Relaxed structures from a DFT study of RuCp2 adsorbed on bare β-Mo2N(001)

They can include metastable forms and reference structures, such as a clean host or a free molecule. Learned potentials proposed many of the starting structures, and made any amorphous part.

A slab (C10H10Mo64N32Ru), relaxed in r2SCAN+rVV10 with the first 48 atoms held:
117
Lattice="12.0144 0 0 0 12.0144 0 0 0 27" pbc="T T F"
Mo 3.004 0 5
Mo 9.011 0 5
Mo 0 3.004 5
Mo 6.007 3.004 5
Mo 3.004 6.007 5
Mo 9.011 6.007 5
Mo 0 9.011 5
Mo 6.007 9.011 5
N 4.505 1.502 5.111
N 10.513 1.502 5.111
N 1.502 4.505 5.111
N 7.509 4.505 5.111
N 4.505 7.509 5.111
N 10.513 7.509 5.111
N 1.502 10.513 5.111
N 7.509 10.513 5.111
Mo 0 0 5.221
Mo 6.007 0 5.221
Mo 3.004 3.004 5.221
Mo 9.011 3.004 5.221
Mo 0 6.007 5.221
Mo 6.007 6.007 5.221
Mo 3.004 9.011 5.221
Mo 9.011 9.011 5.221
Mo 1.502 1.502 6.975
Mo 7.509 1.502 6.975
Mo 4.505 4.505 6.975
Mo 10.513 4.505 6.975
Mo 1.502 7.509 6.975
Mo 7.509 7.509 6.975
Mo 4.505 10.513 6.975
Mo 10.513 10.513 6.975
N 3.004 0 7.085
N 9.011 0 7.085
N 0 3.004 7.085
N 6.007 3.004 7.085
N 3.004 6.007 7.085
N 9.011 6.007 7.085
N 0 9.011 7.085
N 6.007 9.011 7.085
Mo 4.505 1.502 7.196
Mo 10.513 1.502 7.196
Mo 1.502 4.505 7.196
Mo 7.509 4.505 7.196
Mo 4.505 7.509 7.196
Mo 10.513 7.509 7.196
Mo 1.502 10.513 7.196
Mo 7.509 10.513 7.196
Mo 12.007 -0.001 9.025
N 10.514 4.511 9.034
N 1.505 1.496 9.07
N 7.525 1.509 9.071
N 4.493 4.504 9.086
N 1.493 7.505 9.053
N 7.504 7.506 9.053
Mo 9 9.015 9.099
N 4.514 10.512 9.068
Mo 6.019 0 9.182
Mo 2.979 2.985 9.215
Mo 9.015 3.015 9.177
Mo 5.989 6.009 9.158
Mo 12.002 5.995 9.177
Mo 3.023 8.979 9.152
N 10.517 10.529 9.16
Mo 3.032 0.039 9.275
Mo 0.019 3.009 9.258
Mo 6.017 3.011 9.298
Mo 3.028 6.046 9.295
Mo 8.959 5.965 9.275
Mo 5.989 8.999 9.287
Mo 11.995 9.021 9.313
Mo 8.983 11.974 9.314
Mo 7.484 10.538 10.942
Mo 1.567 10.561 10.944
Mo 4.533 1.496 10.959
Mo 1.472 4.501 10.995
Mo 7.494 4.525 10.963
Mo 7.43 7.431 11.034
Mo 4.504 7.517 10.961
Mo 10.552 7.477 10.982
Mo 1.516 7.576 11.031
Mo 4.46 10.544 11.042
N 0.179 0.183 11.069
Mo 7.475 1.453 11.053
Mo 10.618 1.557 11.105
Mo 10.531 4.398 11.064
Mo 4.559 4.549 11.068
Mo 1.575 1.763 11.18
N 8.824 8.899 11.207
N 8.875 3.017 11.299
N 0.02 6.012 11.302
N 3.03 9.008 11.349
Mo 10.342 10.206 11.296
N 3.203 3.087 11.392
N 5.977 6.016 11.401
N 5.981 11.988 11.386
C 0.758 3.12 12.811
C 11.292 3.101 12.774
Ru 11.968 11.261 12.882
H 10.546 7.652 13.025
C 10.862 8.75 12.99
H 10.709 4.028 13.089
H 1.289 4.079 13.072
C 10.854 1.86 13.38
C 1.211 1.895 13.461
H 1.066 8.56 13.474
C 0.159 9.153 13.573
C 9.899 9.68 13.569
H 8.843 9.459 13.673
H 9.878 1.746 13.837
C 0.018 1.144 13.89
H 2.143 1.829 14.007
C 10.623 10.514 14.509
C 11.958 10.061 14.661
H 0.004 0.805 14.926
H 10.149 11.259 15.135
H 0.655 10.35 15.422

A slab (C10H10Mo64N32Ru), relaxed in r2SCAN+rVV10 with the first 48 atoms held:
117
Lattice="12.0144 0 0 0 12.0144 0 0 0 27" pbc="T T F"
Mo 3.004 0 5
Mo 9.011 0 5
Mo 0 3.004 5
Mo 6.007 3.004 5
Mo 3.004 6.007 5
Mo 9.011 6.007 5
Mo 0 9.011 5
Mo 6.007 9.011 5
N 4.505 1.502 5.111
N 10.513 1.502 5.111
N 1.502 4.505 5.111
N 7.509 4.505 5.111
N 4.505 7.509 5.111
N 10.513 7.509 5.111
N 1.502 10.513 5.111
N 7.509 10.513 5.111
Mo 0 0 5.221
Mo 6.007 0 5.221
Mo 3.004 3.004 5.221
Mo 9.011 3.004 5.221
Mo 0 6.007 5.221
Mo 6.007 6.007 5.221
Mo 3.004 9.011 5.221
Mo 9.011 9.011 5.221
Mo 1.502 1.502 6.975
Mo 7.509 1.502 6.975
Mo 4.505 4.505 6.975
Mo 10.513 4.505 6.975
Mo 1.502 7.509 6.975
Mo 7.509 7.509 6.975
Mo 4.505 10.513 6.975
Mo 10.513 10.513 6.975
N 3.004 0 7.085
N 9.011 0 7.085
N 0 3.004 7.085
N 6.007 3.004 7.085
N 3.004 6.007 7.085
N 9.011 6.007 7.085
N 0 9.011 7.085
N 6.007 9.011 7.085
Mo 4.505 1.502 7.196
Mo 10.513 1.502 7.196
Mo 1.502 4.505 7.196
Mo 7.509 4.505 7.196
Mo 4.505 7.509 7.196
Mo 10.513 7.509 7.196
Mo 1.502 10.513 7.196
Mo 7.509 10.513 7.196
N 1.517 7.503 9.033
N 1.481 1.481 9.108
N 7.497 1.502 9.071
Mo 8.991 3.027 9.136
N 4.509 4.497 9.092
N 10.524 4.517 9.061
N 7.519 7.516 9.073
Mo 3.02 8.998 9.107
Mo 9.022 9.028 9.149
N 4.498 10.514 9.067
N 10.502 10.521 9.072
Mo 5.982 0.005 9.187
Mo 2.988 2.985 9.208
Mo 0.02 6.028 9.188
Mo 6.037 6.006 9.191
Mo 11.986 11.981 9.241
Mo 3.024 0.027 9.308
Mo 9.011 0.005 9.307
Mo 0.006 3.002 9.311
Mo 6 3.003 9.309
Mo 3.008 5.986 9.296
Mo 8.986 5.992 9.288
Mo 6.019 9.017 9.296
Mo 11.995 8.993 9.263
Mo 4.49 1.504 10.975
Mo 10.501 1.499 10.966
Mo 1.508 4.511 10.966
Mo 7.516 4.51 10.966
Mo 10.47 4.507 11.036
Mo 4.539 7.504 10.954
Mo 10.536 7.607 11
Mo 7.492 10.515 10.962
Mo 1.565 1.541 11.119
Mo 7.525 1.495 11.05
Mo 4.484 4.527 11.075
Mo 1.401 7.506 11.06
Mo 7.439 7.453 11.068
Mo 1.521 10.391 11.072
Mo 4.601 10.572 11.057
N 3.137 8.971 11.202
N 8.907 9.037 11.246
Mo 10.65 10.472 11.195
N 8.987 3.007 11.314
N 11.975 5.962 11.341
N 0.105 0.025 11.399
N 6.027 0.06 11.399
N 3.034 3.041 11.42
N 5.999 5.957 11.401
C 0.792 8.877 12.724
C 11.334 9.011 12.794
H 1.289 7.901 13.064
H 10.711 8.113 13.069
Ru 11.507 0.661 13.314
H 10.236 3.518 13.313
C 1.386 10.092 13.272
C 11.033 10.227 13.57
H 2.368 10.05 13.732
H 0.882 3.276 13.819
C 10.724 2.732 13.871
C 0.299 10.837 13.966
C 0.1 2.627 14.185
H 10.158 10.268 14.206
H 8.972 1.525 14.549
C 10.035 1.705 14.576
H 0.469 10.965 15.035
C 0.261 1.586 15.143
C 10.988 1.013 15.385
H 1.196 1.277 15.581
H 10.768 0.198 16.058

A slab (C10H10Mo64N32Ru), relaxed in r2SCAN+rVV10 with the first 48 atoms held:
117
Lattice="12.0144 0 0 0 12.0144 0 0 0 27" pbc="T T F"
Mo 3.004 0 5
Mo 9.011 0 5
Mo 0 3.004 5
Mo 6.007 3.004 5
Mo 3.004 6.007 5
Mo 9.011 6.007 5
Mo 0 9.011 5
Mo 6.007 9.011 5
N 4.505 1.502 5.111
N 10.513 1.502 5.111
N 1.502 4.505 5.111
N 7.509 4.505 5.111
N 4.505 7.509 5.111
N 10.513 7.509 5.111
N 1.502 10.513 5.111
N 7.509 10.513 5.111
Mo 0 0 5.221
Mo 6.007 0 5.221
Mo 3.004 3.004 5.221
Mo 9.011 3.004 5.221
Mo 0 6.007 5.221
Mo 6.007 6.007 5.221
Mo 3.004 9.011 5.221
Mo 9.011 9.011 5.221
Mo 1.502 1.502 6.975
Mo 7.509 1.502 6.975
Mo 4.505 4.505 6.975
Mo 10.513 4.505 6.975
Mo 1.502 7.509 6.975
Mo 7.509 7.509 6.975
Mo 4.505 10.513 6.975
Mo 10.513 10.513 6.975
N 3.004 0 7.085
N 9.011 0 7.085
N 0 3.004 7.085
N 6.007 3.004 7.085
N 3.004 6.007 7.085
N 9.011 6.007 7.085
N 0 9.011 7.085
N 6.007 9.011 7.085
Mo 4.505 1.502 7.196
Mo 10.513 1.502 7.196
Mo 1.502 4.505 7.196
Mo 7.509 4.505 7.196
Mo 4.505 7.509 7.196
Mo 10.513 7.509 7.196
Mo 1.502 10.513 7.196
Mo 7.509 10.513 7.196
N 1.492 1.503 9.025
N 4.513 10.506 9.046
N 7.509 1.493 9.072
N 4.499 4.492 9.08
N 10.518 4.511 9.081
N 1.508 7.523 9.074
N 7.513 7.504 9.081
N 10.53 10.53 9.081
Mo 0.031 0.023 9.171
Mo 2.975 2.972 9.172
Mo 8.998 3.014 9.178
Mo 6.007 5.988 9.18
Mo 12.012 6.024 9.188
Mo 3.008 9.018 9.167
Mo 9.008 9.012 9.16
Mo 5.995 11.99 9.2
Mo 3.016 0.018 9.262
Mo 9.038 0.014 9.316
Mo 6.046 3.042 9.292
Mo 12.012 2.997 9.306
Mo 3.015 6.019 9.3
Mo 9.007 5.996 9.308
Mo 6.006 9 9.3
Mo 11.991 8.993 9.295
Mo 4.486 1.482 10.998
Mo 10.54 1.502 11.021
Mo 7.52 1.55 11.047
Mo 1.497 4.54 10.957
Mo 7.508 4.509 10.977
Mo 4.509 7.501 10.973
Mo 10.517 7.49 10.953
Mo 7.502 10.524 10.959
Mo 10.529 4.44 11.06
Mo 4.553 4.579 11.066
Mo 1.456 7.431 11.061
Mo 7.472 7.511 11.062
Mo 10.424 10.344 11.096
Mo 1.542 10.574 11.15
Mo 4.429 10.583 11.079
Mo 1.697 1.474 11.159
N 6.044 0.007 11.342
N 0.004 0.093 11.317
N 3.034 3.148 11.297
N 3.012 8.896 11.281
N 8.989 3.021 11.388
N 6.042 6.016 11.398
N 11.958 5.979 11.397
N 8.961 8.939 11.379
C 3.09 0.779 12.799
C 3.086 11.316 12.785
H 4.035 1.332 13.069
H 4.003 10.74 13.126
H 7.954 11.034 13.234
Ru 11.106 11.641 13.164
C 1.819 1.251 13.353
C 1.829 10.871 13.369
H 8.845 1.519 13.776
C 8.876 11.281 13.755
C 1.077 0.042 13.859
H 1.767 2.179 13.913
H 1.758 9.925 13.895
C 9.305 0.595 14.098
H 9.636 9.286 14.385
C 9.708 10.361 14.441
H 0.964 0.059 14.946
C 10.34 0.484 15.063
C 10.615 11.105 15.246
H 10.854 1.308 15.53
H 11.359 10.684 15.905

A slab (C10H10Mo64N32Ru), relaxed in r2SCAN+rVV10 with the first 48 atoms held:
117
Lattice="12.0144 0 0 0 12.0144 0 0 0 27" pbc="T T F"
Mo 3.004 0 5
Mo 9.011 0 5
Mo 0 3.004 5
Mo 6.007 3.004 5
Mo 3.004 6.007 5
Mo 9.011 6.007 5
Mo 0 9.011 5
Mo 6.007 9.011 5
N 4.505 1.502 5.111
N 10.513 1.502 5.111
N 1.502 4.505 5.111
N 7.509 4.505 5.111
N 4.505 7.509 5.111
N 10.513 7.509 5.111
N 1.502 10.513 5.111
N 7.509 10.513 5.111
Mo 0 0 5.221
Mo 6.007 0 5.221
Mo 3.004 3.004 5.221
Mo 9.011 3.004 5.221
Mo 0 6.007 5.221
Mo 6.007 6.007 5.221
Mo 3.004 9.011 5.221
Mo 9.011 9.011 5.221
Mo 1.502 1.502 6.975
Mo 7.509 1.502 6.975
Mo 4.505 4.505 6.975
Mo 10.513 4.505 6.975
Mo 1.502 7.509 6.975
Mo 7.509 7.509 6.975
Mo 4.505 10.513 6.975
Mo 10.513 10.513 6.975
N 3.004 0 7.085
N 9.011 0 7.085
N 0 3.004 7.085
N 6.007 3.004 7.085
N 3.004 6.007 7.085
N 9.011 6.007 7.085
N 0 9.011 7.085
N 6.007 9.011 7.085
Mo 4.505 1.502 7.196
Mo 10.513 1.502 7.196
Mo 1.502 4.505 7.196
Mo 7.509 4.505 7.196
Mo 4.505 7.509 7.196
Mo 10.513 7.509 7.196
Mo 1.502 10.513 7.196
Mo 7.509 10.513 7.196
Mo 0 0 9.015
Mo 3.021 3.019 9.002
Mo 8.992 8.995 8.997
N 1.501 1.515 9.109
N 7.508 1.502 9.07
N 4.521 4.513 9.068
N 10.506 4.51 9.079
N 1.51 7.504 9.078
N 7.495 7.5 9.067
N 4.508 10.512 9.069
N 10.513 10.499 9.109
Mo 6.008 0 9.209
Mo 9.003 3.017 9.192
Mo -0.001 6.008 9.209
Mo 6.008 6.007 9.198
Mo 3.012 8.997 9.19
Mo 9.015 0.004 9.297
Mo 6.014 3.002 9.295
Mo 12.012 2.998 9.306
Mo 2.996 6.001 9.301
Mo 9.018 6.011 9.301
Mo 0.003 9.014 9.305
Mo 6.002 9.013 9.294
Mo 3.001 12.01 9.296
Mo 1.493 4.495 10.943
Mo 10.521 7.521 10.944
Mo 4.414 1.469 10.996
Mo 7.473 1.518 11.049
Mo 10.494 1.522 10.955
Mo 7.519 4.5 10.973
Mo 4.495 7.514 10.972
N 8.988 8.928 11.044
Mo 1.523 10.492 10.953
Mo 4.545 10.493 11.048
Mo 7.601 10.544 10.995
N 12.013 0.002 11.086
N 3.025 3.086 11.053
Mo 10.522 4.531 11.062
Mo 4.573 4.563 11.064
Mo 1.492 7.479 11.061
Mo 7.439 7.45 11.063
Mo 1.562 1.445 11.244
Mo 10.458 10.562 11.242
N 6.008 -0.001 11.365
N 8.998 3.022 11.371
N -0.001 6.007 11.402
N 6.006 6.006 11.417
N 3.015 8.991 11.368
C 2.868 1.178 12.993
C 9.165 10.808 13.002
H 3.964 1.423 13.096
H 8.07 10.568 13.104
Ru 0.009 11.998 13.103
C 1.901 2.2 13.391
H 9.858 8.725 13.435
C 10.132 9.775 13.374
H 2.166 3.251 13.456
C 9.683 0.033 13.64
H 2.922 11.013 13.61
C 2.36 11.94 13.615
H 9.124 0.962 13.653
C 0.963 1.59 14.331
C 11.083 10.369 14.312
C 1.41 0.264 14.635
C 10.641 11.69 14.645
H 0.292 2.173 14.948
H 11.76 9.774 14.911
H 10.866 0.243 15.537
H 1.196 11.693 15.518

A slab (C10H10Mo64N32Ru), relaxed in r2SCAN+rVV10 with the first 48 atoms held:
117
Lattice="12.0144 0 0 0 12.0144 0 0 0 27" pbc="T T F"
Mo 3.004 0 5
Mo 9.011 0 5
Mo 0 3.004 5
Mo 6.007 3.004 5
Mo 3.004 6.007 5
Mo 9.011 6.007 5
Mo 0 9.011 5
Mo 6.007 9.011 5
N 4.505 1.502 5.111
N 10.513 1.502 5.111
N 1.502 4.505 5.111
N 7.509 4.505 5.111
N 4.505 7.509 5.111
N 10.513 7.509 5.111
N 1.502 10.513 5.111
N 7.509 10.513 5.111
Mo 0 0 5.221
Mo 6.007 0 5.221
Mo 3.004 3.004 5.221
Mo 9.011 3.004 5.221
Mo 0 6.007 5.221
Mo 6.007 6.007 5.221
Mo 3.004 9.011 5.221
Mo 9.011 9.011 5.221
Mo 1.502 1.502 6.975
Mo 7.509 1.502 6.975
Mo 4.505 4.505 6.975
Mo 10.513 4.505 6.975
Mo 1.502 7.509 6.975
Mo 7.509 7.509 6.975
Mo 4.505 10.513 6.975
Mo 10.513 10.513 6.975
N 3.004 0 7.085
N 9.011 0 7.085
N 0 3.004 7.085
N 6.007 3.004 7.085
N 3.004 6.007 7.085
N 9.011 6.007 7.085
N 0 9.011 7.085
N 6.007 9.011 7.085
Mo 4.505 1.502 7.196
Mo 10.513 1.502 7.196
Mo 1.502 4.505 7.196
Mo 7.509 4.505 7.196
Mo 4.505 7.509 7.196
Mo 10.513 7.509 7.196
Mo 1.502 10.513 7.196
Mo 7.509 10.513 7.196
Mo 3.003 3.017 9.001
N 1.51 1.511 9.066
N 7.504 1.498 9.084
N 4.503 4.508 9.07
N 10.528 4.51 9.077
N 1.512 7.523 9.075
N 7.508 7.504 9.079
Mo 3.008 9.027 9.093
N 4.507 10.521 9.064
N 10.52 10.52 9.086
Mo 0.015 0.026 9.206
Mo 9.012 2.987 9.179
Mo 0.045 6.004 9.208
Mo 5.995 5.985 9.194
Mo 6.043 9.045 9.248
Mo 9.011 9.012 9.176
Mo 6.022 11.981 9.19
Mo 9.014 0.006 9.309
Mo 6.007 3.025 9.301
Mo 11.96 2.965 9.278
Mo 3.027 6.03 9.276
Mo 9.015 6.005 9.301
Mo 0.002 8.993 9.32
Mo 2.967 12.013 9.306
Mo 4.536 1.488 10.927
Mo 10.479 1.496 10.971
N 3.118 2.94 11.02
Mo 7.52 4.499 10.978
Mo 4.445 7.513 11.009
Mo 10.494 7.503 10.978
Mo 1.525 10.521 10.971
Mo 7.52 10.504 10.993
Mo 1.357 1.539 11.101
Mo 7.477 1.544 11.069
Mo 1.549 4.399 11.137
Mo 10.455 4.504 11.057
Mo 4.483 4.627 11.1
Mo 1.462 7.341 11.096
Mo 7.507 7.548 11.062
Mo 10.517 10.493 11.069
Mo 4.557 10.569 11.053
N 2.955 9.032 11.18
N 6.069 6.006 11.335
N 11.925 5.964 11.35
H 5.977 9.029 11.31
N 6.06 0.007 11.387
N 9.01 2.985 11.386
N 9.026 9.017 11.374
N 11.973 11.979 11.383
H 0.81 2.033 13.045
C 1.359 3.047 12.986
C 3.937 7.093 13.038
H 2.022 8.259 13.368
H 3.505 2.429 13.457
H 11.696 4.514 13.522
C 2.662 3.05 13.731
Ru 2.657 5.277 13.745
C 2.738 7.521 13.724
C 0.666 4.126 13.752
H 5.593 5.794 13.818
C 4.635 6.262 13.99
C 2.489 3.575 15.038
C 1.249 4.281 15.039
C 2.743 7.022 15.061
C 3.934 6.262 15.23
H 2.001 7.227 15.819
H 3.175 3.484 15.868
H 0.827 4.838 15.863
H 4.249 5.771 16.139

A slab (C10H10Mo64N32Ru), relaxed in rev-vdW-DF2 with the first 48 atoms held:
117
Lattice="12.0456 0 0 0 12.0456 0 0 0 27.0702" pbc="T T F"
Mo 3.012 0 5.013
Mo 9.034 0 5.013
Mo 0 3.012 5.013
Mo 6.023 3.012 5.013
Mo 3.012 6.023 5.013
Mo 9.034 6.023 5.013
Mo 0 9.034 5.013
Mo 6.023 9.034 5.013
N 4.517 1.506 5.124
N 10.54 1.506 5.124
N 1.506 4.517 5.124
N 7.529 4.517 5.124
N 4.517 7.529 5.124
N 10.54 7.529 5.124
N 1.506 10.54 5.124
N 7.529 10.54 5.124
Mo 0 0 5.235
Mo 6.023 0 5.235
Mo 3.012 3.012 5.235
Mo 9.034 3.012 5.235
Mo 0 6.023 5.235
Mo 6.023 6.023 5.235
Mo 3.012 9.034 5.235
Mo 9.034 9.034 5.235
Mo 1.506 1.506 6.993
Mo 7.529 1.506 6.993
Mo 4.517 4.517 6.993
Mo 10.54 4.517 6.993
Mo 1.506 7.529 6.993
Mo 7.529 7.529 6.993
Mo 4.517 10.54 6.993
Mo 10.54 10.54 6.993
N 3.012 0 7.103
N 9.034 0 7.103
N 0 3.012 7.103
N 6.023 3.012 7.103
N 3.012 6.023 7.103
N 9.034 6.023 7.103
N 0 9.034 7.103
N 6.023 9.034 7.103
Mo 4.517 1.506 7.215
Mo 10.54 1.506 7.215
Mo 1.506 4.517 7.215
Mo 7.529 4.517 7.215
Mo 4.517 7.529 7.215
Mo 10.54 7.529 7.215
Mo 1.506 10.54 7.215
Mo 7.529 10.54 7.215
N 1.51 1.503 9.095
N 7.541 1.511 9.097
N 4.507 4.518 9.11
N 10.54 4.521 9.06
N 1.496 7.528 9.082
N 7.522 7.524 9.08
Mo 9.024 9.035 9.125
N 4.524 10.54 9.095
Mo 12.036 12.044 9.058
Mo 6.032 0.001 9.205
Mo 2.99 2.998 9.238
Mo 9.038 3.018 9.2
Mo 6.008 6.025 9.184
Mo 12.033 6.011 9.207
Mo 3.03 9.008 9.176
N 10.541 10.554 9.176
Mo 3.033 0.035 9.296
Mo 0.019 3.015 9.278
Mo 6.032 3.019 9.318
Mo 8.991 5.987 9.294
Mo 3.033 6.056 9.311
Mo 6.007 9.026 9.308
Mo 12.028 9.046 9.331
Mo 9.013 12.01 9.327
Mo 4.55 1.502 11.001
Mo 1.483 4.512 11.036
Mo 7.512 4.537 11.004
Mo 4.515 7.537 11
Mo 10.575 7.508 11.024
Mo 1.567 10.588 10.98
Mo 7.499 10.563 10.981
N 0.173 0.18 11.099
Mo 7.497 1.46 11.087
Mo 10.642 1.567 11.148
Mo 10.565 4.426 11.095
Mo 4.57 4.561 11.101
Mo 7.453 7.45 11.071
Mo 1.524 7.582 11.065
Mo 4.475 10.566 11.076
Mo 1.578 1.751 11.207
N 8.855 8.931 11.226
N 8.909 3.03 11.318
N 0.019 6.032 11.333
Mo 10.371 10.256 11.318
N 3.201 3.089 11.409
N 5.993 6.033 11.422
N 3.033 9.032 11.371
N 6 12.021 11.405
C 0.758 3.135 12.835
C 11.319 3.124 12.803
Ru 11.992 11.337 12.928
C 10.887 8.802 13.021
H 1.3 4.102 13.1
H 10.739 4.064 13.122
H 10.572 7.695 13.072
C 10.873 1.893 13.435
C 1.203 1.921 13.515
H 1.066 8.63 13.519
C 0.148 9.22 13.617
C 9.91 9.735 13.587
H 8.848 9.503 13.69
H 9.889 1.791 13.894
C 0.007 1.184 13.961
H 2.151 1.848 14.048
C 10.623 10.584 14.53
C 11.963 10.13 14.706
H 12.04 0.845 15.005
H 10.13 11.328 15.157
H 0.617 10.409 15.494

A slab (C10H10Mo64N32Ru), relaxed in vdW-DF2 with the first 48 atoms held:
117
Lattice="12.3616 0 0 0 12.3616 0 0 0 27.7803" pbc="T T F"
Mo 3.091 0 5.144
Mo 9.271 0 5.144
Mo 0 3.091 5.144
Mo 6.181 3.091 5.144
Mo 3.091 6.181 5.144
Mo 9.271 6.181 5.144
Mo 0 9.271 5.144
Mo 6.181 9.271 5.144
N 4.635 1.545 5.259
N 10.817 1.545 5.259
N 1.545 4.635 5.259
N 7.726 4.635 5.259
N 4.635 7.726 5.259
N 10.817 7.726 5.259
N 1.545 10.817 5.259
N 7.726 10.817 5.259
Mo 0 0 5.372
Mo 6.181 0 5.372
Mo 3.091 3.091 5.372
Mo 9.271 3.091 5.372
Mo 0 6.181 5.372
Mo 6.181 6.181 5.372
Mo 3.091 9.271 5.372
Mo 9.271 9.271 5.372
Mo 1.545 1.545 7.177
Mo 7.726 1.545 7.177
Mo 4.635 4.635 7.177
Mo 10.817 4.635 7.177
Mo 1.545 7.726 7.177
Mo 7.726 7.726 7.177
Mo 4.635 10.817 7.177
Mo 10.817 10.817 7.177
N 3.091 0 7.29
N 9.271 0 7.29
N 0 3.091 7.29
N 6.181 3.091 7.29
N 3.091 6.181 7.29
N 9.271 6.181 7.29
N 0 9.271 7.29
N 6.181 9.271 7.29
Mo 4.635 1.545 7.404
Mo 10.817 1.545 7.404
Mo 1.545 4.635 7.404
Mo 7.726 4.635 7.404
Mo 4.635 7.726 7.404
Mo 10.817 7.726 7.404
Mo 1.545 10.817 7.404
Mo 7.726 10.817 7.404
Mo 0.015 0.004 9.288
N 1.558 1.544 9.343
N 10.822 4.646 9.319
N 1.533 7.73 9.323
N 7.719 7.722 9.325
N 4.641 10.815 9.343
N 7.756 1.544 9.36
N 4.623 4.633 9.359
Mo 6.154 6.181 9.412
Mo 12.36 6.178 9.435
Mo 3.113 9.234 9.405
Mo 9.24 9.267 9.393
Mo 6.196 0 9.452
Mo 0.021 3.099 9.544
Mo 3.072 3.083 9.483
Mo 9.28 3.096 9.466
N 10.838 10.846 9.545
Mo 3.135 0.062 9.573
Mo 6.191 3.09 9.6
Mo 9.214 6.121 9.579
Mo 3.119 6.23 9.593
Mo 6.147 9.248 9.587
Mo 12.337 9.297 9.635
Mo 9.264 12.295 9.658
Mo 4.67 1.54 11.3
Mo 1.502 4.656 11.312
Mo 7.701 4.659 11.304
Mo 4.626 7.743 11.306
Mo 10.848 7.654 11.303
Mo 7.686 10.849 11.29
Mo 1.588 10.881 11.322
N 0.199 0.257 11.388
Mo 7.697 1.489 11.402
Mo 10.935 1.584 11.418
Mo 10.799 4.467 11.397
Mo 4.694 4.69 11.4
Mo 7.633 7.632 11.366
Mo 1.585 7.805 11.36
Mo 4.58 10.862 11.378
Mo 1.654 1.847 11.496
N 0.009 6.185 11.606
N 9.027 9.124 11.577
N 9.098 3.1 11.651
N 3.311 3.206 11.719
N 6.138 6.194 11.726
N 3.118 9.283 11.672
Mo 10.62 10.41 11.669
N 6.146 12.336 11.718
Ru 12.328 11.477 13.213
C 11.645 3.146 13.261
C 0.771 3.19 13.289
H 1.293 4.144 13.511
H 11.051 4.061 13.516
H 10.903 7.773 13.497
C 11.064 8.868 13.612
C 11.238 1.896 13.86
C 1.24 1.961 13.903
H 0.918 8.82 14.109
C 12.346 9.366 14.171
H 8.963 9.465 14.189
C 0.069 1.165 14.287
H 10.253 1.712 14.268
C 10.024 9.625 14.298
H 2.201 1.853 14.383
H 0.08 0.647 15.24
C 12.049 10.346 15.171
C 10.619 10.519 15.199
H 10.087 11.223 15.823
H 0.377 10.718 15.915
